Relaxed structures from a DFT study of HCOO adsorbed on Mo(110) precovered with 2.7 CH2CHCH2 per nm²

They can include metastable forms and reference structures, such as a clean host or a free molecule. Learned potentials proposed many of the starting structures, and made any amorphous part.

A slab (C10H16Mo64O2), relaxed in rev-vdW-DF2 with the first 32 atoms held:
92
Lattice="10.9074 0 0 -3.6358 10.2836 0 0 0 22.5" pbc="T T F"
Mo 0 0 6
Mo 2.727 0 6
Mo 5.454 0 6
Mo 8.181 0 6
Mo -0.909 2.571 6
Mo 1.818 2.571 6
Mo 4.545 2.571 6
Mo 7.272 2.571 6
Mo -1.818 5.142 6
Mo 0.909 5.142 6
Mo 3.636 5.142 6
Mo 6.363 5.142 6
Mo -2.727 7.713 6
Mo 0 7.713 6
Mo 2.727 7.713 6
Mo 5.454 7.713 6
Mo 0.909 1.285 8.226
Mo 3.636 1.285 8.226
Mo 6.363 1.285 8.226
Mo 9.089 1.285 8.226
Mo 0 3.856 8.226
Mo 2.727 3.856 8.226
Mo 5.454 3.856 8.226
Mo 8.181 3.856 8.226
Mo -0.909 6.427 8.226
Mo 1.818 6.427 8.226
Mo 4.545 6.427 8.226
Mo 7.272 6.427 8.226
Mo -1.818 8.998 8.226
Mo 0.909 8.998 8.226
Mo 3.636 8.998 8.226
Mo 6.363 8.998 8.226
Mo 7.263 2.542 10.449
Mo 4.541 2.569 10.439
Mo 3.65 5.126 10.445
Mo -0.01 7.749 10.445
Mo 2.739 7.706 10.45
Mo 2.728 0.014 10.471
Mo 5.453 0.002 10.477
Mo 1.802 2.566 10.461
Mo 9.978 2.561 10.45
Mo -1.808 5.134 10.5
Mo 0.911 5.127 10.455
Mo 6.37 5.146 10.484
Mo -2.711 7.702 10.462
Mo 5.48 7.708 10.474
Mo -3.633 10.281 10.492
Mo 4.539 10.266 10.48
Mo 1.835 6.47 12.521
Mo 3.625 1.307 12.639
Mo 0.865 1.363 12.605
Mo 6.311 1.359 12.645
Mo 5.476 3.826 12.612
Mo 8.229 3.834 12.642
Mo 2.737 3.89 12.623
Mo -0.846 6.494 12.599
Mo 6.416 8.906 12.616
Mo 0.981 8.967 12.635
Mo 3.656 9.003 12.639
Mo 9.046 1.219 12.742
Mo 0.039 3.878 12.693
Mo 4.554 6.373 12.729
Mo 7.306 6.448 12.682
Mo -1.777 9.053 12.748
O 8.216 5.121 14.342
O -0.345 5.21 14.345
C 2.941 5.542 14.35
C 2.174 0.514 14.37
C 5.121 9.743 14.38
C -1.491 4.465 14.5
H 3.18 1.029 14.628
C 7.667 1.657 14.606
H 2.763 4.423 14.602
C 5.38 5.233 14.589
C -0.435 8.556 14.585
H 4.116 9.229 14.63
H 6.674 1.112 14.729
H 5.203 4.109 14.691
H 0.59 9.044 14.712
H 1.36 1.178 14.775
H 2.071 6.101 14.772
H 5.933 9.087 14.797
C 8.812 0.826 14.896
C 4.214 6.031 14.874
C -1.541 9.436 14.894
H 7.619 2.625 15.115
H 6.301 5.508 15.11
H -0.437 7.581 15.086
H 9.441 3.83 15.4
H 9.58 1.127 15.614
H 4.242 6.852 15.596
H -2.318 9.151 15.607

A slab (C10H16Mo64O2), relaxed in rev-vdW-DF2 with the first 32 atoms held:
92
Lattice="10.9074 0 0 -3.6358 10.2836 0 0 0 22.5" pbc="T T F"
Mo 0 0 6
Mo 2.727 0 6
Mo 5.454 0 6
Mo 8.181 0 6
Mo -0.909 2.571 6
Mo 1.818 2.571 6
Mo 4.545 2.571 6
Mo 7.272 2.571 6
Mo -1.818 5.142 6
Mo 0.909 5.142 6
Mo 3.636 5.142 6
Mo 6.363 5.142 6
Mo -2.727 7.713 6
Mo 0 7.713 6
Mo 2.727 7.713 6
Mo 5.454 7.713 6
Mo 0.909 1.285 8.226
Mo 3.636 1.285 8.226
Mo 6.363 1.285 8.226
Mo 9.089 1.285 8.226
Mo 0 3.856 8.226
Mo 2.727 3.856 8.226
Mo 5.454 3.856 8.226
Mo 8.181 3.856 8.226
Mo -0.909 6.427 8.226
Mo 1.818 6.427 8.226
Mo 4.545 6.427 8.226
Mo 7.272 6.427 8.226
Mo -1.818 8.998 8.226
Mo 0.909 8.998 8.226
Mo 3.636 8.998 8.226
Mo 6.363 8.998 8.226
Mo 1.813 2.574 10.443
Mo 7.237 2.558 10.423
Mo -0.008 7.735 10.41
Mo 5.491 7.689 10.446
Mo 2.726 0.014 10.482
Mo 5.44 0.002 10.472
Mo -0.893 2.569 10.462
Mo 4.544 2.56 10.491
Mo -1.806 5.138 10.484
Mo 3.645 5.128 10.454
Mo 6.365 5.144 10.502
Mo 0.924 5.158 10.456
Mo -2.722 7.717 10.499
Mo 2.745 7.709 10.47
Mo -3.62 10.277 10.457
Mo 4.538 10.273 10.476
Mo 9.036 1.282 12.533
Mo 0.896 1.292 12.643
Mo 5.559 3.844 12.624
Mo 8.175 3.756 12.604
Mo 2.698 3.902 12.634
Mo -0.861 6.4 12.644
Mo 1.792 6.452 12.565
Mo -1.752 8.985 12.623
Mo 0.92 8.989 12.622
Mo 3.677 8.951 12.583
Mo 3.571 1.367 12.662
Mo -0.029 3.818 12.7
Mo 4.545 6.428 12.719
Mo 7.293 6.377 12.708
Mo 6.402 9.025 12.74
Mo 6.307 1.225 12.777
C 10.296 0.551 14.353
O 9.532 3.77 14.365
C 3.044 5.545 14.366
O -2.034 6.017 14.358
C 2.397 9.724 14.377
C -1.03 5.091 14.531
H 0.383 1.095 14.607
C 4.898 1.604 14.649
H 2.926 4.43 14.638
C 5.538 5.461 14.555
C 7.779 8.653 14.6
H 1.401 9.183 14.616
H 3.916 1.036 14.745
H 5.529 4.345 14.718
H -2.135 9.209 14.69
H 9.479 1.19 14.77
H 2.147 6.078 14.778
H 3.219 9.083 14.787
C 6.061 0.796 14.923
C 4.289 6.146 14.859
C 6.633 9.475 14.887
H 6.425 5.853 15.074
H 7.855 7.704 15.135
H 4.831 2.55 15.192
H -0.435 5.273 15.438
H 4.257 6.964 15.584
H 5.877 9.174 15.618
H 6.815 1.097 15.653

A slab (C10H16Mo64O2), relaxed in rev-vdW-DF2 with the first 32 atoms held:
92
Lattice="10.9074 0 0 -3.6358 10.2836 0 0 0 22.5" pbc="T T F"
Mo 0 0 6
Mo 2.727 0 6
Mo 5.454 0 6
Mo 8.181 0 6
Mo -0.909 2.571 6
Mo 1.818 2.571 6
Mo 4.545 2.571 6
Mo 7.272 2.571 6
Mo -1.818 5.142 6
Mo 0.909 5.142 6
Mo 3.636 5.142 6
Mo 6.363 5.142 6
Mo -2.727 7.713 6
Mo 0 7.713 6
Mo 2.727 7.713 6
Mo 5.454 7.713 6
Mo 0.909 1.285 8.226
Mo 3.636 1.285 8.226
Mo 6.363 1.285 8.226
Mo 9.089 1.285 8.226
Mo 0 3.856 8.226
Mo 2.727 3.856 8.226
Mo 5.454 3.856 8.226
Mo 8.181 3.856 8.226
Mo -0.909 6.427 8.226
Mo 1.818 6.427 8.226
Mo 4.545 6.427 8.226
Mo 7.272 6.427 8.226
Mo -1.818 8.998 8.226
Mo 0.909 8.998 8.226
Mo 3.636 8.998 8.226
Mo 6.363 8.998 8.226
Mo 5.442 0.001 10.445
Mo 8.183 -0.001 10.433
Mo 7.269 2.56 10.448
Mo -0.918 10.276 10.418
Mo -0.908 2.582 10.458
Mo 1.841 2.567 10.501
Mo 4.528 2.575 10.481
Mo -1.804 5.148 10.462
Mo 0.938 5.122 10.475
Mo 6.359 5.134 10.457
Mo 3.62 5.168 10.474
Mo 0.008 7.694 10.482
Mo 2.735 7.714 10.474
Mo 5.458 7.718 10.48
Mo 8.164 7.695 10.462
Mo -3.633 10.275 10.464
Mo 0.905 1.209 12.571
Mo 6.391 1.342 12.612
Mo 9.13 1.297 12.61
Mo -0.024 3.819 12.627
Mo 5.436 3.906 12.566
Mo -0.863 6.365 12.598
Mo 7.29 6.458 12.648
Mo 3.641 9.045 12.626
Mo 0.884 9.054 12.559
Mo 6.306 9.091 12.64
Mo 3.665 1.214 12.69
Mo 2.668 3.808 12.727
Mo 8.158 3.856 12.702
Mo 4.61 6.397 12.666
Mo -1.812 8.933 12.697
Mo 1.894 6.471 12.775
C 6.69 3.002 14.367
C -2.15 7.289 14.377
C 2.122 8.361 14.376
C 9.177 2.847 14.499
C -3.066 9.598 14.499
H 6.568 1.886 14.629
H 7.732 6.83 14.644
H 3.108 8.926 14.608
H 9.11 1.724 14.689
C 3.344 6.257 14.66
H 4.286 6.899 14.7
H 6.795 9.2 14.711
O 3.524 1.316 14.825
O 2.707 3.408 14.845
H 5.811 3.551 14.793
C 7.958 3.575 14.839
H -1.358 6.609 14.794
C -1.996 8.67 14.843
H 1.297 8.992 14.794
H 0.654 0.323 14.95
C 2.151 7.008 14.923
H -0.804 3.23 14.97
H 3.464 5.322 15.202
C 3.093 2.348 15.421
H -1.2 8.95 15.538
H 7.961 4.394 15.564
H 1.411 6.674 15.654
H 3.04 2.317 16.526

A slab (C10H16Mo64O2), relaxed in rev-vdW-DF2 with the first 32 atoms held:
92
Lattice="10.9074 0 0 -3.6358 10.2836 0 0 0 22.5" pbc="T T F"
Mo 0 0 6
Mo 2.727 0 6
Mo 5.454 0 6
Mo 8.181 0 6
Mo -0.909 2.571 6
Mo 1.818 2.571 6
Mo 4.545 2.571 6
Mo 7.272 2.571 6
Mo -1.818 5.142 6
Mo 0.909 5.142 6
Mo 3.636 5.142 6
Mo 6.363 5.142 6
Mo -2.727 7.713 6
Mo 0 7.713 6
Mo 2.727 7.713 6
Mo 5.454 7.713 6
Mo 0.909 1.285 8.226
Mo 3.636 1.285 8.226
Mo 6.363 1.285 8.226
Mo 9.089 1.285 8.226
Mo 0 3.856 8.226
Mo 2.727 3.856 8.226
Mo 5.454 3.856 8.226
Mo 8.181 3.856 8.226
Mo -0.909 6.427 8.226
Mo 1.818 6.427 8.226
Mo 4.545 6.427 8.226
Mo 7.272 6.427 8.226
Mo -1.818 8.998 8.226
Mo 0.909 8.998 8.226
Mo 3.636 8.998 8.226
Mo 6.363 8.998 8.226
Mo 7.265 2.567 10.413
Mo 3.66 5.138 10.442
Mo 5.495 7.7 10.445
Mo -0.026 7.751 10.436
Mo 2.724 0.023 10.467
Mo 8.175 0 10.486
Mo 1.799 2.574 10.476
Mo 4.546 2.56 10.492
Mo 9.986 2.559 10.469
Mo -1.814 5.135 10.503
Mo 0.913 5.132 10.48
Mo 6.378 5.134 10.472
Mo 2.736 7.712 10.455
Mo 8.181 7.686 10.473
Mo -3.613 10.276 10.488
Mo 1.8 10.269 10.451
Mo 1.823 6.484 12.529
Mo 0.828 1.333 12.646
Mo 3.596 1.307 12.618
Mo 5.437 3.759 12.615
Mo 8.168 3.821 12.611
Mo 4.586 6.373 12.629
Mo -0.82 6.502 12.613
Mo 3.699 8.928 12.573
Mo 0.967 9.047 12.618
Mo 6.358 8.985 12.613
Mo 9.083 1.212 12.659
Mo 6.382 1.271 12.741
Mo 0.005 3.893 12.732
Mo 2.723 3.907 12.725
Mo 7.296 6.407 12.722
Mo -1.757 8.987 12.73
O 8.076 5.063 14.342
O -0.48 5.237 14.372
C 3.05 5.63 14.357
C 2.539 9.808 14.358
C 1.77 0.263 14.514
C 9.305 4.46 14.516
C 7.617 8.454 14.495
C 7.726 1.469 14.639
C 3.989 3.347 14.559
H 4.073 6.097 14.625
H 3.425 9.109 14.607
H 0.838 0.92 14.681
H 5.027 3.782 14.723
H 6.675 9.086 14.674
H 8.601 0.765 14.784
H 2.261 6.311 14.767
H 1.609 9.344 14.784
C 6.418 0.878 14.879
C 2.902 4.262 14.863
C -2.066 9.151 14.893
H 2.628 0.719 15.033
H 7.493 7.485 15.009
H 3.944 2.366 15.052
H 7.876 2.413 15.171
H 9.338 3.829 15.419
H 5.737 1.318 15.611
H 2.112 4.015 15.576
H -1.387 8.677 15.606
